Relaxed structures from a DFT study of the bcc Mo(110) / about 5 Å of melt-quenched TaN / bcc Mo(110) junction

They can include metastable forms and reference structures, such as a clean host or a free molecule. Learned potentials proposed many of the starting structures, and made any amorphous part.

The stack (Mo120N18Ta18), relaxed in r2SCAN under constraints:
156
Lattice="8.9117 0 0 -4.4559 9.4523 0 0 0 39" pbc="T T F"
Mo 2.228 0 6.5
Mo 6.684 0 6.5
Mo 0 1.575 6.5
Mo 4.456 1.575 6.5
Mo 2.228 3.151 6.5
Mo 6.684 3.151 6.5
Mo 0 4.726 6.5
Mo 4.456 4.726 6.5
Mo -2.228 6.302 6.5
Mo 2.228 6.302 6.5
Mo 0 7.877 6.5
Mo 4.456 7.877 6.5
Mo 0 0 8.728
Mo 4.456 0 8.728
Mo 2.228 1.575 8.728
Mo 6.684 1.575 8.728
Mo 0 3.151 8.728
Mo 4.456 3.151 8.728
Mo -2.228 4.726 8.728
Mo 2.228 4.726 8.728
Mo 0 6.302 8.728
Mo 4.456 6.302 8.728
Mo -2.228 7.877 8.728
Mo 2.228 7.877 8.728
Mo 4.459 1.563 10.944
Mo 4.455 4.723 10.948
Mo 2.227 6.303 10.95
Mo 4.456 7.889 10.945
Mo 2.224 0.002 10.962
Mo 6.684 0.008 10.975
Mo -0.005 1.582 10.966
Mo 2.226 3.145 10.971
Mo 6.691 3.153 10.961
Mo 0.005 4.727 10.953
Mo -2.222 6.304 10.952
Mo -0.006 7.877 10.952
Mo 4.463 6.315 13.144
Mo 4.434 0.015 13.206
Mo 2.22 1.571 13.203
Mo 6.684 1.566 13.227
Mo 0 3.142 13.228
Mo 4.474 3.127 13.181
Mo -2.181 4.716 13.156
Mo 2.199 4.726 13.169
Mo -0.002 6.291 13.201
Mo -2.216 7.883 13.171
Mo 2.19 7.879 13.157
Mo -4.454 9.449 13.206
Mo 4.493 4.731 15.18
Mo 4.355 7.842 15.321
Mo 2.331 3.138 15.397
Mo 0.056 7.901 15.392
Mo 2.28 9.439 15.373
Mo 6.647 3.202 15.483
Mo -0.041 4.663 15.542
Mo 2.202 6.224 15.464
Mo -2.215 6.372 15.47
Mo -2.348 9.443 15.468
Mo 4.387 1.451 15.607
Mo -0.022 1.654 15.577
N 3.097 4.736 16.643
N 5.885 4.837 16.663
N -2.972 7.814 16.749
N 0.781 3.121 16.808
N 0.674 9.424 16.877
Ta 6.599 1.554 17.736
Ta 1.815 7.847 17.733
Ta 4.477 3.602 17.773
Ta -1.191 8.311 17.847
Ta 4.525 8.971 17.791
Ta 1.842 1.661 17.89
Ta 1.493 4.806 17.921
Ta -1.638 4.715 18.116
N 2.622 3.364 18.94
N -1.441 6.569 18.978
N 2.712 9.374 18.98
N 5.048 2.029 19.093
N -1.263 2.979 19.12
N 3.145 0.311 19.236
N 2.284 6.367 19.185
N 5.117 4.858 19.299
N 5.018 7.818 19.407
Ta 5.261 0.101 20.016
Ta 0.254 6.551 20.134
Ta 7.98 1.289 20.413
Ta 3.338 2.045 20.442
Ta 3.26 4.914 20.414
Ta 3.224 7.811 20.443
Ta 0.329 3.715 20.461
Ta -2.996 6.371 20.516
Ta -2.974 9.327 20.532
Ta 5.937 3.329 20.55
N -1.499 4.823 21.275
N -1.726 7.889 21.446
N 2.129 3.431 21.508
N 2.23 9.412 21.524
Mo 5.769 1.566 22.711
Mo 1.326 1.731 22.717
Mo -0.853 6.348 22.721
Mo -0.921 9.385 22.711
Mo -0.932 3.297 22.783
Mo 1.404 4.902 22.841
Mo 1.35 7.956 22.757
Mo 8.165 0.099 22.941
Mo 3.672 3.227 22.918
Mo 5.753 4.805 22.878
Mo 3.561 6.383 22.854
Mo -3.207 7.92 22.963
Mo 5.799 0.087 25.034
Mo 3.577 1.658 25.021
Mo 1.333 3.238 25.041
Mo 1.389 0.106 25.071
Mo 8.03 1.655 25.053
Mo 5.833 3.226 25.064
Mo -0.887 4.815 25.071
Mo 3.564 4.81 25.083
Mo 1.322 6.396 25.075
Mo 5.814 6.377 25.091
Mo -0.88 7.977 25.057
Mo 3.54 7.956 25.099
Mo 3.581 0.079 27.294
Mo 8.031 0.085 27.29
Mo 1.346 1.664 27.286
Mo 5.792 1.653 27.28
Mo -0.878 3.235 27.3
Mo 3.572 3.229 27.281
Mo 1.342 4.811 27.294
Mo 5.799 4.806 27.302
Mo -0.885 6.386 27.3
Mo 3.576 6.383 27.302
Mo -3.114 7.963 27.296
Mo 1.336 7.961 27.293
Mo 1.344 0.084 29.523
Mo 5.8 0.084 29.523
Mo 3.572 1.66 29.523
Mo 8.028 1.66 29.523
Mo 1.344 3.235 29.523
Mo 5.8 3.235 29.523
Mo -0.884 4.81 29.523
Mo 3.572 4.81 29.523
Mo 1.344 6.386 29.523
Mo 5.8 6.386 29.523
Mo -0.884 7.961 29.523
Mo 3.572 7.961 29.523
Mo 3.572 0.084 31.751
Mo 8.028 0.084 31.751
Mo 1.344 1.66 31.751
Mo 5.8 1.66 31.751
Mo -0.884 3.235 31.751
Mo 3.572 3.235 31.751
Mo 1.344 4.81 31.751
Mo 5.8 4.81 31.751
Mo -0.884 6.386 31.751
Mo 3.572 6.386 31.751
Mo -3.112 7.961 31.751
Mo 1.344 7.961 31.751

The stack (Mo120N18Ta18), relaxed in r2SCAN under constraints:
156
Lattice="8.9117 0 0 -4.4559 9.4523 0 0 0 39" pbc="T T F"
Mo 2.228 0 6.5
Mo 6.684 0 6.5
Mo 0 1.575 6.5
Mo 4.456 1.575 6.5
Mo 2.228 3.151 6.5
Mo 6.684 3.151 6.5
Mo 0 4.726 6.5
Mo 4.456 4.726 6.5
Mo -2.228 6.302 6.5
Mo 2.228 6.302 6.5
Mo 0 7.877 6.5
Mo 4.456 7.877 6.5
Mo 0 0 8.728
Mo 4.456 0 8.728
Mo 2.228 1.575 8.728
Mo 6.684 1.575 8.728
Mo 0 3.151 8.728
Mo 4.456 3.151 8.728
Mo -2.228 4.726 8.728
Mo 2.228 4.726 8.728
Mo 0 6.302 8.728
Mo 4.456 6.302 8.728
Mo -2.228 7.877 8.728
Mo 2.228 7.877 8.728
Mo 2.226 0.026 10.948
Mo 6.688 3.133 10.946
Mo -2.23 6.304 10.93
Mo 2.223 6.299 10.947
Mo 6.684 0.006 10.966
Mo 0.002 1.578 10.979
Mo 4.457 1.577 10.977
Mo 2.228 3.149 10.973
Mo 0.005 4.718 10.959
Mo 4.453 4.719 10.957
Mo 0.001 7.885 10.957
Mo 4.451 7.885 10.955
Mo 6.689 4.679 13.127
Mo -0.021 6.293 13.13
Mo 4.453 6.303 13.122
Mo -2.239 7.922 13.131
Mo 4.466 0.018 13.199
Mo 8.897 0.023 13.21
Mo 2.23 1.593 13.242
Mo 6.696 1.565 13.238
Mo 0.025 3.142 13.239
Mo 4.443 3.137 13.209
Mo 2.221 4.706 13.181
Mo 2.225 7.893 13.168
Mo -2.242 6.272 15.088
Mo 2.201 6.294 15.232
Mo -2.253 9.443 15.342
Mo 6.703 0.014 15.444
Mo 6.701 3.245 15.362
Mo 4.48 1.569 15.543
Mo 2.24 3.181 15.527
Mo 4.418 4.771 15.5
Mo 0.031 7.828 15.464
Mo 4.382 7.78 15.498
Mo 0.04 1.618 15.611
Mo 0.062 4.826 15.59
N 5.29 6.259 16.65
N -0.904 6.352 16.665
Ta -2.309 7.764 17.448
N 4.614 1.527 17.678
Ta 6.836 2.068 17.758
Ta -2.177 5.008 17.754
Ta 0.713 9.052 17.804
Ta 2.298 1.134 17.94
N 0.158 1.656 17.867
Ta 4.028 3.435 17.852
Ta 2.549 6.351 17.869
Ta 4.046 9.071 17.855
Ta 0.71 3.652 18.152
N -1.158 8.849 18.767
N 1.085 7.242 18.879
N 2.761 4.63 19.022
N -0.551 5.041 19.067
N 6.862 0.466 19.158
N 5.807 3.538 19.163
N 3.783 7.308 19.155
N -2.65 6.549 19.319
Ta -0.696 6.971 19.862
Ta 4.556 5.32 20.118
Ta -0.182 1.27 20.165
Ta 5.416 1.724 20.386
Ta 2.213 8.171 20.449
Ta 2.546 3.069 20.454
N 0.568 3.192 20.504
Ta -1.416 3.8 20.461
Ta -3.612 7.984 20.51
Ta 2.978 0.252 20.685
N 0.436 9.03 20.839
N 2.36 6.444 21.541
N 3.779 9.283 21.527
N 5.999 4.822 21.578
N -0.654 6.302 21.692
Mo 0.705 3.203 22.722
Mo 5.231 3.267 22.689
Mo 2.959 4.876 22.742
Mo 5.171 0.064 22.85
Mo 7.409 1.543 22.768
Mo 5.246 6.293 22.825
Mo 0.884 0.059 22.915
Mo 3.008 1.712 22.917
Mo -1.477 7.865 22.861
Mo -1.369 4.822 22.985
Mo 0.857 6.405 23.006
Mo 3.101 7.914 22.966
Mo 3.045 0.067 25.116
Mo 7.477 0.079 25.122
Mo 5.262 1.642 25.096
Mo 0.782 1.653 25.066
Mo -1.448 3.194 25.081
Mo 3.034 3.198 25.068
Mo 0.834 4.775 25.078
Mo 5.253 4.774 25.09
Mo 3.077 6.325 25.142
Mo -1.447 6.381 25.133
Mo 0.81 7.943 25.104
Mo -3.647 7.962 25.111
Mo 0.808 0.063 27.328
Mo 5.267 0.071 27.344
Mo 3.028 1.644 27.317
Mo 7.495 1.643 27.327
Mo 0.808 3.201 27.327
Mo 5.258 3.208 27.313
Mo -1.409 4.784 27.322
Mo 3.035 4.779 27.326
Mo 0.813 6.359 27.33
Mo 5.27 6.352 27.34
Mo -1.414 7.947 27.331
Mo 3.036 7.94 27.335
Mo 3.037 0.062 29.557
Mo 7.493 0.062 29.557
Mo 0.809 1.638 29.557
Mo 5.265 1.638 29.557
Mo -1.418 3.213 29.557
Mo 3.037 3.213 29.557
Mo 0.809 4.789 29.557
Mo 5.265 4.789 29.557
Mo -1.418 6.364 29.557
Mo 3.037 6.364 29.557
Mo -3.646 7.939 29.557
Mo 0.809 7.939 29.557
Mo 0.809 0.062 31.785
Mo 5.265 0.062 31.785
Mo 3.037 1.638 31.785
Mo 7.493 1.638 31.785
Mo 0.81 3.213 31.785
Mo 5.265 3.213 31.785
Mo -1.418 4.789 31.785
Mo 3.037 4.789 31.785
Mo 0.81 6.364 31.785
Mo 5.265 6.364 31.785
Mo -1.418 7.939 31.785
Mo 3.037 7.939 31.785

The stack (Mo120N18Ta18), relaxed in r2SCAN under constraints:
156
Lattice="8.9117 0 0 -4.4559 9.4523 0 0 0 39" pbc="T T F"
Mo 2.228 0 6.5
Mo 6.684 0 6.5
Mo 0 1.575 6.5
Mo 4.456 1.575 6.5
Mo 2.228 3.151 6.5
Mo 6.684 3.151 6.5
Mo 0 4.726 6.5
Mo 4.456 4.726 6.5
Mo -2.228 6.302 6.5
Mo 2.228 6.302 6.5
Mo 0 7.877 6.5
Mo 4.456 7.877 6.5
Mo 0 0 8.728
Mo 4.456 0 8.728
Mo 2.228 1.575 8.728
Mo 6.684 1.575 8.728
Mo 0 3.151 8.728
Mo 4.456 3.151 8.728
Mo -2.228 4.726 8.728
Mo 2.228 4.726 8.728
Mo 0 6.302 8.728
Mo 4.456 6.302 8.728
Mo -2.228 7.877 8.728
Mo 2.228 7.877 8.728
Mo -0.002 1.576 10.946
Mo 6.674 0 10.962
Mo 4.469 1.576 10.959
Mo 2.23 3.154 10.954
Mo 6.687 3.15 10.961
Mo 0.003 4.727 10.955
Mo 4.452 4.717 10.961
Mo -2.233 6.294 10.955
Mo 2.228 6.301 10.964
Mo -0.015 7.876 10.961
Mo 4.46 7.867 10.96
Mo -2.219 9.451 10.962
Mo 2.271 1.59 13.146
Mo 4.458 0.012 13.228
Mo 6.691 1.586 13.192
Mo 0.01 3.156 13.163
Mo 4.475 3.166 13.185
Mo 2.225 4.723 13.198
Mo 6.679 4.734 13.203
Mo -0.022 6.315 13.192
Mo 4.45 6.286 13.193
Mo -2.233 7.879 13.213
Mo 2.191 7.866 13.167
Mo 4.45 9.439 13.155
Mo 0.177 1.56 15.295
Mo 4.334 7.859 15.336
Mo 2.193 0.003 15.438
Mo -0.013 4.65 15.354
Mo -2.26 6.331 15.441
Mo 2.185 6.28 15.392
Mo 6.746 0.005 15.464
Mo 4.403 1.536 15.457
Mo 2.283 3.126 15.453
Mo 6.661 3.051 15.476
Mo 4.473 4.731 15.484
Mo 0.032 7.895 15.484
N 7.639 1.538 16.706
N -3.086 8.028 16.739
N 3.744 0.168 16.897
Ta -0.189 5.98 17.577
Ta 2.346 4.749 17.75
Ta 2.084 7.753 17.67
Ta 0.023 0.052 17.831
Ta -0.064 2.997 17.75
Ta 5.924 4.227 17.847
Ta 6.02 1.323 17.922
Ta 4.826 6.636 17.995
Ta 2.906 1.864 18.107
Ta -1.595 8.276 18.181
N -2.057 6.064 18.605
N 4.768 2.749 18.814
N 0.569 4.626 19
N 3.035 6.336 19.012
N 0.337 7.507 18.968
N 2.75 9.225 19.045
N 0.9 1.674 19.066
N -3.491 8.235 19.312
N 3.371 0.311 19.595
Ta 4.023 4.403 20.084
Ta 0.778 9.144 20.086
Ta 6.327 2.501 20.427
Ta -1.33 5.268 20.381
Ta 1.372 6.232 20.381
Ta 3.728 7.945 20.534
Ta 1.572 0.39 20.557
Ta 1.22 3.294 20.561
N -0.839 3.282 20.804
N 4.213 5.999 21.253
N 6.378 0.656 21.531
N 4.871 3.312 21.626
N -2.289 6.575 21.613
N 2.523 1.886 21.654
Mo 5.655 5.049 22.649
Mo 1.264 8.272 22.72
Mo -3.125 8.096 22.848
Mo 7.989 0.272 22.872
Mo 3.377 0.365 22.916
Mo -0.935 3.444 22.871
Mo 3.287 3.352 22.888
Mo 1.194 5.029 22.918
Mo 3.336 6.549 22.946
Mo -0.813 6.676 22.944
Mo 5.711 1.929 23.033
Mo 1.076 1.814 23.111
Mo 5.678 0.293 25.149
Mo 3.454 5.032 25.12
Mo -1.035 5.055 25.097
Mo 5.667 6.622 25.09
Mo -0.981 8.193 25.12
Mo 3.442 8.189 25.086
Mo 1.22 0.283 25.187
Mo 3.441 1.879 25.151
Mo 7.848 1.884 25.174
Mo 1.189 3.473 25.199
Mo 5.66 3.505 25.159
Mo 1.236 6.623 25.178
Mo 3.45 0.305 27.384
Mo 7.895 0.306 27.373
Mo 1.213 1.884 27.37
Mo 5.657 1.882 27.382
Mo -1.024 3.463 27.38
Mo 3.439 3.465 27.379
Mo 1.203 5.04 27.367
Mo 5.676 5.031 27.352
Mo -1.019 6.612 27.358
Mo 3.451 6.605 27.367
Mo -3.244 8.174 27.364
Mo 1.225 8.183 27.362
Mo 1.213 0.31 29.599
Mo 5.669 0.31 29.599
Mo 3.441 1.885 29.599
Mo 7.897 1.885 29.599
Mo 1.213 3.461 29.599
Mo 5.669 3.461 29.599
Mo -1.015 5.036 29.599
Mo 3.441 5.036 29.599
Mo 1.213 6.611 29.599
Mo 5.669 6.611 29.599
Mo -1.015 8.187 29.599
Mo 3.441 8.187 29.599
Mo 3.441 0.31 31.827
Mo 7.897 0.31 31.827
Mo 1.213 1.885 31.827
Mo 5.669 1.885 31.827
Mo -1.015 3.461 31.827
Mo 3.441 3.461 31.827
Mo 1.213 5.036 31.827
Mo 5.669 5.036 31.827
Mo -1.015 6.611 31.827
Mo 3.441 6.611 31.827
Mo -3.243 8.187 31.827
Mo 1.213 8.187 31.827

One of the parted halves (Mo60N18Ta18), relaxed in r2SCAN with the first 24 atoms held:
96
Lattice="8.9117 0 0 -4.4559 9.4523 0 0 0 39" pbc="T T F"
Mo 2.228 0 6.5
Mo 6.684 0 6.5
Mo 0 1.575 6.5
Mo 4.456 1.575 6.5
Mo 2.228 3.151 6.5
Mo 6.684 3.151 6.5
Mo 0 4.726 6.5
Mo 4.456 4.726 6.5
Mo -2.228 6.302 6.5
Mo 2.228 6.302 6.5
Mo 0 7.877 6.5
Mo 4.456 7.877 6.5
Mo 0 0 8.728
Mo 4.456 0 8.728
Mo 2.228 1.575 8.728
Mo 6.684 1.575 8.728
Mo 0 3.151 8.728
Mo 4.456 3.151 8.728
Mo -2.228 4.726 8.728
Mo 2.228 4.726 8.728
Mo 0 6.302 8.728
Mo 4.456 6.302 8.728
Mo -2.228 7.877 8.728
Mo 2.228 7.877 8.728
Mo 4.457 1.56 10.949
Mo 4.456 4.72 10.947
Mo 2.229 6.299 10.95
Mo -0.005 7.871 10.948
Mo 4.455 7.887 10.941
Mo 2.225 0.003 10.967
Mo 6.684 0.008 10.97
Mo -0.003 1.582 10.962
Mo 2.226 3.143 10.973
Mo 6.685 3.15 10.964
Mo 0.007 4.722 10.956
Mo -2.221 6.304 10.951
Mo 4.465 6.308 13.146
Mo 2.187 7.881 13.143
Mo 0.002 0.012 13.207
Mo 4.437 0.014 13.21
Mo 2.21 1.581 13.223
Mo 6.679 1.57 13.226
Mo -0.006 3.144 13.224
Mo 4.459 3.125 13.197
Mo -2.184 4.717 13.154
Mo 2.222 4.721 13.171
Mo 0 6.308 13.197
Mo -2.211 7.875 13.163
Mo 4.52 4.714 15.201
Mo 4.351 7.824 15.273
Mo 2.285 9.447 15.349
Mo -0.013 4.684 15.425
Mo 2.212 6.262 15.448
Mo 0.031 7.913 15.399
Mo -2.308 9.448 15.437
Mo 6.6 3.142 15.504
Mo 2.301 3.185 15.454
Mo -2.203 6.296 15.49
Mo 4.411 1.474 15.621
Mo -0.067 1.666 15.658
N 3.148 4.796 16.642
N -3.052 7.764 16.677
N 5.924 4.81 16.76
N 5.191 0.008 16.858
N 0.645 3.213 16.903
Ta 4.604 9.077 17.642
Ta 2 1.682 17.809
Ta 1.728 7.897 17.782
Ta -1.384 8.238 17.827
Ta 6.508 1.462 17.927
Ta 4.588 3.653 17.878
Ta -1.315 4.321 17.905
Ta 1.599 4.78 17.912
N -1.649 6.322 18.65
N 3.291 0.508 18.945
N 2.759 3.375 18.89
N 2.972 9.188 18.871
N 2.115 6.377 19.144
N -1.093 2.673 19.263
N 5.169 1.975 19.495
N 4.837 5.077 19.693
Ta 0.03 6.405 19.928
Ta 6.075 3.56 20.324
Ta -2.776 6.519 20.281
Ta 0.31 9.305 20.314
Ta -2.599 9.352 20.305
Ta 8.111 0.944 20.399
Ta 3.229 2.223 20.476
Ta 2.912 4.964 20.474
Ta 2.804 7.762 20.557
Ta 0.153 3.645 20.713
N -1.146 7.928 20.806
N 4.686 8.242 20.766
N -1.378 5.025 20.926
N 2.062 9.45 21.316
N 2.006 3.53 21.488

One of the parted halves (Mo60), relaxed in r2SCAN with the first 24 atoms held:
60
Lattice="8.9117 0 0 -4.4559 9.4523 0 0 0 39" pbc="T T F"
Mo 1.344 0.084 29.523
Mo 5.8 0.084 29.523
Mo 3.572 1.66 29.523
Mo 8.028 1.66 29.523
Mo 1.344 3.235 29.523
Mo 5.8 3.235 29.523
Mo -0.884 4.81 29.523
Mo 3.572 4.81 29.523
Mo 1.344 6.386 29.523
Mo 5.8 6.386 29.523
Mo -0.884 7.961 29.523
Mo 3.572 7.961 29.523
Mo 3.572 0.084 31.751
Mo 8.028 0.084 31.751
Mo 1.344 1.66 31.751
Mo 5.8 1.66 31.751
Mo -0.884 3.235 31.751
Mo 3.572 3.235 31.751
Mo 1.344 4.81 31.751
Mo 5.8 4.81 31.751
Mo -0.884 6.386 31.751
Mo 3.572 6.386 31.751
Mo -3.112 7.961 31.751
Mo 1.344 7.961 31.751
Mo 3.569 0.084 22.926
Mo 8.029 0.084 22.926
Mo 1.345 1.662 22.926
Mo 5.799 1.661 22.926
Mo -0.886 3.235 22.927
Mo 3.573 3.235 22.926
Mo 1.344 4.812 22.927
Mo 5.8 4.813 22.926
Mo -0.884 6.386 22.926
Mo 3.571 6.386 22.926
Mo -3.113 7.962 22.926
Mo 1.345 7.963 22.926
Mo 1.344 0.087 25.052
Mo 5.8 0.086 25.051
Mo 3.572 1.66 25.052
Mo 8.028 1.66 25.051
Mo 1.344 3.237 25.051
Mo 5.8 3.236 25.051
Mo -0.884 4.811 25.051
Mo 3.573 4.811 25.051
Mo 1.344 6.388 25.052
Mo 5.8 6.387 25.051
Mo -0.884 7.962 25.051
Mo 3.572 7.963 25.051
Mo 3.573 0.086 27.292
Mo 8.027 0.086 27.292
Mo 1.344 1.659 27.292
Mo 5.8 1.659 27.292
Mo -0.883 3.236 27.291
Mo 3.571 3.236 27.292
Mo 1.345 4.81 27.291
Mo 5.8 4.81 27.292
Mo -0.885 6.387 27.292
Mo 3.573 6.387 27.292
Mo -3.111 7.961 27.292
Mo 1.344 7.961 27.292

One of the parted halves (Mo60N9Ta10), relaxed in r2SCAN with the first 24 atoms held:
79
Lattice="8.9117 0 0 -4.4559 9.4523 0 0 0 39" pbc="T T F"
Mo 2.228 0 6.5
Mo 6.684 0 6.5
Mo 0 1.575 6.5
Mo 4.456 1.575 6.5
Mo 2.228 3.151 6.5
Mo 6.684 3.151 6.5
Mo 0 4.726 6.5
Mo 4.456 4.726 6.5
Mo -2.228 6.302 6.5
Mo 2.228 6.302 6.5
Mo 0 7.877 6.5
Mo 4.456 7.877 6.5
Mo 0 0 8.728
Mo 4.456 0 8.728
Mo 2.228 1.575 8.728
Mo 6.684 1.575 8.728
Mo 0 3.151 8.728
Mo 4.456 3.151 8.728
Mo -2.228 4.726 8.728
Mo 2.228 4.726 8.728
Mo 0 6.302 8.728
Mo 4.456 6.302 8.728
Mo -2.228 7.877 8.728
Mo 2.228 7.877 8.728
Mo 2.228 0.005 10.949
Mo 0.003 7.876 10.942
Mo 6.684 0.005 10.96
Mo 0.004 1.582 10.977
Mo 4.452 1.576 10.975
Mo 2.232 3.147 10.967
Mo 6.683 3.142 10.954
Mo 0.007 4.721 10.964
Mo 4.452 4.727 10.963
Mo -2.229 6.296 10.953
Mo 2.224 6.297 10.958
Mo 4.448 7.88 10.951
Mo -2.228 7.872 13.133
Mo -0.001 0.003 13.185
Mo 4.463 0.007 13.19
Mo 2.235 1.583 13.231
Mo 6.699 1.577 13.217
Mo 0.016 3.128 13.201
Mo 4.464 3.148 13.195
Mo 2.227 4.723 13.196
Mo 6.688 4.714 13.171
Mo -0.011 6.295 13.167
Mo 4.44 6.298 13.157
Mo 2.204 7.887 13.157
Mo -2.293 6.314 15.28
Mo -2.241 9.348 15.322
Mo 6.696 0.011 15.38
Mo 2.263 3.101 15.424
Mo 6.696 3.207 15.352
Mo 2.248 6.295 15.351
Mo 0.021 7.789 15.405
Mo 4.391 7.898 15.377
Mo 4.455 1.546 15.514
Mo 0.042 4.736 15.491
Mo 4.44 4.809 15.472
Mo 0.049 1.583 15.597
N -0.787 6.208 16.721
Ta 6.702 1.948 17.592
Ta 2.332 0.819 17.684
N 4.808 5.395 17.686
Ta 0.725 9.08 17.75
N 4.511 1.544 17.816
Ta 4.011 3.462 17.798
Ta -2.141 4.758 17.784
N 0.089 1.503 17.864
Ta 0.843 3.488 17.942
Ta 2.974 6.192 17.942
Ta -3.05 7.398 17.856
Ta 3.7 9.073 17.899
N -1.217 8.533 18.346
Ta -0.26 6.61 18.597
N 2.466 4.395 18.671
N 1.869 7.716 18.672
N -0.347 4.593 18.928
N -2.141 6.282 19.206

One of the parted halves (Mo60N9Ta8), relaxed in r2SCAN with the first 24 atoms held:
77
Lattice="8.9117 0 0 -4.4559 9.4523 0 0 0 39" pbc="T T F"
Mo 3.037 0.062 29.557
Mo 7.493 0.062 29.557
Mo 0.809 1.638 29.557
Mo 5.265 1.638 29.557
Mo -1.418 3.213 29.557
Mo 3.037 3.213 29.557
Mo 0.809 4.789 29.557
Mo 5.265 4.789 29.557
Mo -1.418 6.364 29.557
Mo 3.037 6.364 29.557
Mo -3.646 7.939 29.557
Mo 0.809 7.939 29.557
Mo 0.809 0.062 31.785
Mo 5.265 0.062 31.785
Mo 3.037 1.638 31.785
Mo 7.493 1.638 31.785
Mo 0.81 3.213 31.785
Mo 5.265 3.213 31.785
Mo -1.418 4.789 31.785
Mo 3.037 4.789 31.785
Mo 0.81 6.364 31.785
Mo 5.265 6.364 31.785
Mo -1.418 7.939 31.785
Mo 3.037 7.939 31.785
N 6.578 2.966 19.388
N 5.108 6.152 19.365
N 3.462 9.215 19.472
N 0.894 2.65 19.762
Ta 5.156 4.223 19.9
Ta 6.564 1.077 20.196
Ta 3.697 7.348 20.157
Ta 0.503 0.784 20.485
Ta -0.69 3.568 20.457
Ta 2.652 2.965 20.686
Ta -2.148 6.588 20.653
N 0.677 9.378 20.664
N -0.493 5.51 20.897
Ta -1.223 9.422 20.861
N 2.31 6.576 21.357
N 5.941 4.83 21.603
N 4.666 8.056 21.644
Mo 0.72 6.333 22.611
Mo 7.53 1.673 22.737
Mo 5.142 3.28 22.739
Mo 2.932 4.811 22.7
Mo 5.371 0.084 22.787
Mo 3.028 1.616 22.94
Mo -1.368 4.8 22.911
Mo 5.277 6.379 22.895
Mo 2.957 7.901 22.906
Mo 0.821 3.152 22.959
Mo -1.365 7.933 23.038
Mo -3.612 9.443 22.979
Mo 3.018 6.358 25.03
Mo 7.502 0.079 25.105
Mo 5.289 1.624 25.075
Mo 0.804 1.676 25.143
Mo -1.444 3.198 25.09
Mo 3.058 3.224 25.097
Mo 0.826 4.814 25.058
Mo 5.245 4.755 25.081
Mo -1.426 6.342 25.108
Mo 0.816 7.929 25.094
Mo 3.062 0.074 25.151
Mo -3.651 7.941 25.182
Mo 0.814 0.063 27.342
Mo 5.273 0.066 27.328
Mo 3.046 1.645 27.333
Mo 7.489 1.635 27.332
Mo 0.807 3.215 27.327
Mo 5.265 3.212 27.328
Mo -1.416 4.786 27.314
Mo 3.034 4.789 27.325
Mo 0.815 6.363 27.304
Mo 5.253 6.357 27.326
Mo -1.41 7.942 27.348
Mo 3.024 7.941 27.324

One of the parted halves (Mo60N16Ta18), relaxed in r2SCAN with the first 24 atoms held:
94
Lattice="8.9117 0 0 -4.4559 9.4523 0 0 0 39" pbc="T T F"
Mo 2.228 0 6.5
Mo 6.684 0 6.5
Mo 0 1.575 6.5
Mo 4.456 1.575 6.5
Mo 2.228 3.151 6.5
Mo 6.684 3.151 6.5
Mo 0 4.726 6.5
Mo 4.456 4.726 6.5
Mo -2.228 6.302 6.5
Mo 2.228 6.302 6.5
Mo 0 7.877 6.5
Mo 4.456 7.877 6.5
Mo 0 0 8.728
Mo 4.456 0 8.728
Mo 2.228 1.575 8.728
Mo 6.684 1.575 8.728
Mo 0 3.151 8.728
Mo 4.456 3.151 8.728
Mo -2.228 4.726 8.728
Mo 2.228 4.726 8.728
Mo 0 6.302 8.728
Mo 4.456 6.302 8.728
Mo -2.228 7.877 8.728
Mo 2.228 7.877 8.728
Mo 0.003 4.724 10.945
Mo 2.238 0.002 10.962
Mo 6.678 0.006 10.963
Mo 0 1.573 10.955
Mo 4.464 1.576 10.969
Mo 2.233 3.153 10.961
Mo 6.682 3.152 10.962
Mo 4.454 4.718 10.958
Mo -2.232 6.297 10.958
Mo 2.228 6.302 10.961
Mo -0.013 7.882 10.957
Mo 4.461 7.869 10.953
Mo 2.209 7.862 13.149
Mo 4.457 0.019 13.224
Mo 2.272 1.588 13.182
Mo 6.679 1.583 13.205
Mo 0.003 3.141 13.156
Mo 4.476 3.168 13.204
Mo 2.234 4.721 13.176
Mo 6.674 4.731 13.189
Mo -0.019 6.319 13.177
Mo 4.45 6.292 13.198
Mo -2.248 7.889 13.205
Mo -4.449 9.447 13.169
Mo 0.148 1.535 15.326
Mo -0.009 4.603 15.273
Mo 4.33 7.899 15.341
Mo 6.72 0.029 15.439
Mo 2.187 6.292 15.376
Mo -2.264 6.376 15.424
Mo 0.041 7.831 15.37
Mo 2.266 0.024 15.504
Mo 4.381 1.557 15.513
Mo 2.267 3.128 15.472
Mo 6.629 3.073 15.537
Mo 4.458 4.763 15.47
N -3.025 8.056 16.735
N 7.516 1.524 16.763
N 3.768 0.393 17.207
Ta -0.276 5.957 17.431
Ta -0.171 2.996 17.655
Ta 1.91 7.801 17.678
Ta 8.863 0.045 17.806
Ta 2.314 4.746 17.755
Ta 4.784 6.592 17.857
Ta 5.831 1.175 17.996
Ta 5.68 4.055 17.968
Ta 2.758 1.944 18.16
Ta -1.523 8.286 18.34
N -2.18 6.038 18.461
N 2.986 6.489 18.794
N 0.466 4.592 18.925
N 0.749 1.687 19.036
N 0.319 7.318 18.984
N 4.558 2.512 19.113
N 2.74 9.235 19.124
N -3.593 8.187 19.221
Ta -1.294 4.935 19.92
Ta 3.798 4.179 20.182
Ta 1.5 5.978 20.257
N -1.098 8.915 20.338
Ta 1.638 0.299 20.441
Ta 3.688 7.675 20.392
Ta 0.91 8.948 20.359
Ta 6.1 2.404 20.601
Ta 0.839 3.048 20.614
N -1.101 3.332 21.079
N 3.315 5.949 21.23
N 5.747 0.876 21.612
N 1.551 1.725 21.726
